Relaxed structures: I4/mmm In(101) on P63/mmc NiSb(0001)

4 cells of In(101) on 3 of NiSb(0001), with [1-1-1] along [1-100]; the film is strained by +2.5% and +1.9% in the plane and −3.6% along its normal. The learned potential PET-MAD placed the film on the substrate, for up to three pairs of terminations. DFT then relaxed up to 6 Å on each side of the interface, with the rest of the substrate held and the rest of the film rigid, and the same atoms of each slab alone.

The interface (In20Ni15Sb15), relaxed in r2SCAN+rVV10:
50
Lattice="0 6.7807 0 -5.8722 -3.3903 0 0 0 38.4" pbc="T T F"
Sb -1.957 1.128 7.479
Sb -3.914 4.518 7.479
Sb 0 4.518 7.479
Ni -3.913 -0.001 8.697
Ni -5.87 3.389 8.697
Ni -1.956 3.389 8.697
Sb -5.87 -1.13 9.891
Sb -3.913 2.261 9.891
Sb -1.955 5.651 9.891
Ni -3.916 -0.001 11.237
Ni -0.001 -0.001 11.237
Ni -1.959 3.389 11.237
Sb -3.915 -2.26 12.483
Sb -1.957 1.13 12.483
Sb 0 4.52 12.483
Ni -3.915 0 13.759
Ni 0 0 13.759
Ni -1.957 3.39 13.759
Sb -3.925 2.262 15.049
Sb -0.012 2.268 15.047
Sb -1.972 -1.127 15.052
Ni -3.933 0.004 16.31
Ni -0.013 0.005 16.254
Ni -1.973 3.392 16.309
Sb -3.888 -2.236 17.634
Sb -2.014 1.154 17.638
Sb -0.013 4.471 17.637
Ni -0.02 -0.005 18.657
Ni -3.924 -0.004 18.921
Ni -1.97 3.389 18.911
In -5.866 -1.382 20.108
In -1.768 -1.014 20.124
In -4.144 2.39 20.11
In -1.941 3.342 21.734
In -3.951 0.04 21.787
In -1.514 0.866 23.253
In -4.135 4.349 23.327
In -0.065 5.021 23.261
In -5.52 0.174 25.862
In -2.583 1.869 25.862
In -5.52 3.564 25.862
In -2.583 5.259 25.862
In -4.549 -1.516 28.4
In -1.613 0.179 28.4
In -4.549 1.874 28.4
In -1.613 3.569 28.4
In -3.575 0.194 31.041
In -0.639 1.89 31.041
In -3.575 3.585 31.041
In -0.639 5.28 31.041

The strained slab of I4/mmm In(101) alone (In20), relaxed in r2SCAN+rVV10:
20
Lattice="0 6.7807 0 -5.8722 -3.3903 0 0 0 24" pbc="T T F"
In -4.769 -1.653 6.833
In -1.833 0.042 6.833
In -4.769 1.738 6.833
In -1.833 3.433 6.833
In -3.803 0.043 9.438
In -0.867 1.738 9.438
In -3.803 3.433 9.438
In -0.867 5.129 9.438
In -5.77 0.055 11.994
In -2.834 1.75 11.994
In -5.77 3.445 11.994
In -2.834 5.141 11.994
In -4.799 -1.635 14.532
In -1.863 0.06 14.532
In -4.799 1.755 14.532
In -1.863 3.451 14.532
In -3.825 0.076 17.173
In -0.889 1.771 17.173
In -3.825 3.466 17.173
In -0.889 5.161 17.173
